Relaxed point defects in Cd2SnSiAs4 (I-4)

Each is one defect in a periodic cell, named by the atoms that it adds and removes. Nearby atoms may have rearranged, and its site needn't be the most stable one. Unless it was free, the lattice is the bulk crystal's, which may come from another functional.

In in place of one Sn atom (As24Cd12InSi6Sn5, charge +1), relaxed in r2SCAN+rVV10:
48
Lattice="3.0002 -9.0007 -5.7235 3.0002 9.0007 -5.7235 9.0007 -3.0002 5.7235" pbc="T T T"
Cd 5.987 0.009 -11.422
Cd 6.009 -3.094 -8.774
As 7.686 -1.523 -7.47
As 4.272 1.457 -7.418
As 4.423 -4.566 -7.216
In 5.955 -0.081 -6.311
Cd 9 -3.076 -5.839
Sn 6.019 5.96 -5.697
Sn 5.953 -5.904 -5.591
As 10.583 -1.623 -4.343
As 4.659 4.231 -4.286
As 4.617 -7.619 -4.166
As 13.319 -4.398 -4.239
As 7.4 -4.284 -4.145
As 6.834 0.958 -4.001
As 5.11 -1.021 -3.938
Si 11.948 -2.954 -2.978
Si 6.018 -9.054 -2.943
Cd 3.005 -5.949 -2.896
Cd 9.067 -0.037 -2.885
Cd 8.984 -5.969 -2.822
Si 6.157 -2.84 -2.764
Si 5.864 2.823 -2.827
Si 11.99 2.964 -2.827
Cd 8.944 6.018 -2.817
Cd 2.967 0.009 -2.659
As 7.376 -7.69 -1.555
As 4.635 -4.27 -1.6
As 7.345 4.235 -1.63
As 10.623 -10.363 -1.512
As 10.596 -4.268 -1.537
As 1.358 -1.68 -1.457
As 10.613 1.584 -1.516
As 7.548 -1.601 -1.364
As 4.521 1.664 -1.319
Cd 6.168 -5.874 -0.193
Cd 11.938 -5.923 -0.118
Sn 9.037 -8.972 -0.01
Cd 11.929 -0.112 0.004
Cd 6.068 0.03 0.023
Sn 8.967 2.973 -0.04
Sn 9.045 -3.024 0.157
As 10.404 -7.302 1.51
As 4.419 -1.385 1.471
As 7.59 -4.641 1.624
As 7.641 1.419 1.588
As 10.394 -1.39 1.669
Si 9.004 0.037 2.923

In in place of one Sn atom (As48Cd24InSi12Sn11, charge -1), relaxed in r2SCAN+rVV10:
96
Lattice="-9.0007 -9.0007 -5.7235 9.0007 -9.0007 -5.7235 6.0004 -6.0004 11.447" pbc="T T T"
As 1.64 -16.63 -9.909
Cd -0.034 -15.025 -8.577
As 1.623 -19.358 -7.252
As -4.381 -13.373 -7.253
As 1.617 -13.39 -7.256
Cd 2.981 -15.023 -5.693
Sn -0.005 -12.028 -5.728
Sn 6.009 -11.993 -5.716
Cd 2.988 -9.028 -5.722
Cd 8.995 -9.001 -5.705
As 4.616 -19.624 -4.193
As 1.347 -16.382 -4.194
As -1.367 -13.636 -4.194
As 4.64 -13.622 -4.206
As -4.615 -10.385 -4.221
As 1.354 -10.405 -4.196
As 7.357 -10.376 -4.182
As -1.37 -7.624 -4.191
As 4.612 -7.63 -4.22
Cd 2.98 -17.976 -2.872
Si 0.033 -15.001 -2.86
Si 6.004 -14.996 -2.858
Cd -3.004 -12.017 -2.869
Cd 3.007 -12.01 -2.853
Cd 9.03 -11.984 -2.855
Si -5.997 -9.041 -2.861
Si -0.003 -9.013 -2.859
Si 5.996 -8.966 -2.856
Cd 2.999 -6.005 -2.87
Cd -3.014 -6.011 -2.85
As 4.615 -22.374 -1.519
As -1.372 -16.37 -1.539
As 4.629 -16.367 -1.522
As 1.377 -13.619 -1.504
As 7.387 -13.625 -1.535
As -1.387 -10.375 -1.522
As 4.629 -10.371 -1.533
As 7.377 -7.651 -1.527
As -4.633 -7.644 -1.526
As 1.383 -7.647 -1.53
As -1.385 -4.37 -1.527
Cd 6.005 -18.006 0.001
Sn 2.996 -15.006 -0.002
Sn 9.001 -14.993 -0.003
Cd -0.005 -11.998 0.02
Cd 6.014 -11.995 0.02
Cd 11.978 -11.993 -0.022
Sn -3.017 -9.01 -0.002
Sn 3.016 -9.007 -0.003
In 8.999 -9.006 0
Cd -0.005 -6.014 -0.005
Cd 6.012 -6.024 -0.02
Sn 3.004 -3.005 -0.005
As 4.356 -19.385 1.511
As 1.626 -16.627 1.519
As 7.639 -16.621 1.522
As -1.649 -13.388 1.528
As 4.357 -13.385 1.521
As 10.357 -13.378 1.531
As 1.636 -10.611 1.529
As 7.644 -10.631 1.522
As -1.644 -7.39 1.523
As 4.378 -7.393 1.534
As 1.635 -4.631 1.514
Si 2.996 -18.006 2.855
Si 8.993 -18.012 2.866
Cd -0.009 -15.01 2.857
Cd 5.996 -15.002 2.854
Cd 11.988 -14.998 2.86
Si -3.014 -12.003 2.864
Si 2.997 -12.002 2.863
Si 8.96 -12.008 2.86
Cd -0.005 -9.002 2.865
Cd 6.021 -9.041 2.852
Si 3.004 -6.009 2.857
As 4.39 -16.649 4.185
As 10.381 -16.649 4.194
As 1.618 -13.377 4.19
As 7.615 -13.394 4.212
As -1.618 -10.647 4.198
As 4.371 -10.64 4.208
As 10.374 -10.648 4.178
As 1.618 -7.369 4.199
As 4.376 -4.644 4.202
Cd 3.016 -15.007 5.707
Sn -0.005 -12.023 5.725
Sn 5.997 -12.014 5.721
Sn 11.98 -12.005 5.716
Cd 2.99 -9.003 5.734
Cd 9.001 -9.013 5.706
Sn 6.007 -6.015 5.71
As 1.356 -10.391 7.248
As 7.361 -10.384 7.244
As 4.632 -7.616 7.25
Si 5.996 -9.004 8.585
As 7.372 -7.637 9.926

In in place of one Sn atom (As48Cd24InSi12Sn11, atomic moments summing to 0.6 μB), relaxed in r2SCAN+rVV10:
96
Lattice="-9.0007 -9.0007 -5.7235 9.0007 -9.0007 -5.7235 6.0004 -6.0004 11.447" pbc="T T T"
As 1.638 -16.631 -9.917
Cd -0.024 -15.029 -8.582
As 1.623 -19.36 -7.259
As 1.614 -13.385 -7.259
As -4.387 -13.374 -7.245
In 0.007 -18.007 -5.731
Cd 2.981 -15.018 -5.701
Sn -0.011 -12.028 -5.725
Sn 6.006 -11.998 -5.728
Cd 2.983 -9.034 -5.715
Cd 8.996 -9.009 -5.71
As 4.615 -19.624 -4.197
As 1.353 -16.373 -4.188
As -1.372 -13.639 -4.195
As 4.634 -13.614 -4.211
As -4.612 -10.385 -4.219
As 1.353 -10.409 -4.192
As 7.358 -10.381 -4.188
As -1.371 -7.629 -4.187
As 4.608 -7.627 -4.218
Cd 2.98 -17.992 -2.871
Si 0.025 -14.997 -2.853
Si 5.998 -14.995 -2.868
Cd -3.004 -12.016 -2.867
Cd 3.004 -12.009 -2.851
Cd 9.023 -11.995 -2.859
Si -5.993 -9.036 -2.864
Si -0.004 -9.015 -2.855
Si 5.996 -8.975 -2.86
Cd -3.016 -6.013 -2.855
Cd 2.997 -6.007 -2.864
As 4.612 -22.38 -1.52
As -1.375 -16.366 -1.531
As 4.621 -16.365 -1.525
As 1.374 -13.614 -1.499
As 7.378 -13.624 -1.531
As -1.389 -10.379 -1.521
As 4.627 -10.369 -1.528
As -4.634 -7.64 -1.523
As 1.384 -7.649 -1.526
As 7.371 -7.642 -1.528
As -1.386 -4.374 -1.531
Cd 6.002 -18.008 0.001
Sn 2.987 -15.005 0.001
Sn 9.005 -14.994 -0.009
Cd -0.008 -11.993 0.026
Cd 6.006 -11.993 0.021
Cd 11.975 -11.994 -0.027
Sn -3.013 -9.008 -0.003
Sn 3.012 -9.007 0.005
Cd -0.006 -6.013 -0.01
Cd 6.002 -6.027 -0.014
Sn 3.001 -3.001 0.003
As 4.354 -19.385 1.515
As 1.62 -16.628 1.523
As 7.634 -16.612 1.517
As -1.648 -13.386 1.531
As 4.361 -13.389 1.525
As 10.358 -13.377 1.528
As 1.635 -10.613 1.536
As 7.64 -10.62 1.522
As -1.641 -7.386 1.521
As 4.375 -7.391 1.542
As 1.635 -4.634 1.516
Si 2.991 -18.008 2.864
Si 8.991 -18.008 2.857
Cd -0.009 -15.004 2.864
Cd 5.996 -15.003 2.864
Cd 11.985 -15.001 2.855
Si -3.015 -12.006 2.866
Si 2.999 -12.002 2.866
Si 8.957 -12.012 2.856
Cd -0.007 -8.999 2.866
Cd 6.02 -9.036 2.862
Si 3.003 -6.003 2.867
As 4.389 -16.649 4.188
As 10.375 -16.643 4.192
As 1.621 -13.377 4.194
As 7.616 -13.393 4.219
As -1.624 -10.642 4.198
As 4.373 -10.642 4.211
As 10.363 -10.642 4.179
As 1.619 -7.372 4.198
As 4.381 -4.641 4.206
Cd 3.017 -15.007 5.71
Sn -0.001 -12.016 5.722
Sn 5.995 -12.016 5.728
Sn 11.982 -12.01 5.713
Cd 2.996 -9.001 5.732
Cd 8.992 -9.013 5.716
Sn 6.002 -6.011 5.72
As 1.359 -10.388 7.245
As 7.359 -10.387 7.251
As 4.631 -7.619 7.253
Si 5.996 -9.003 8.59
As 7.376 -7.638 9.925
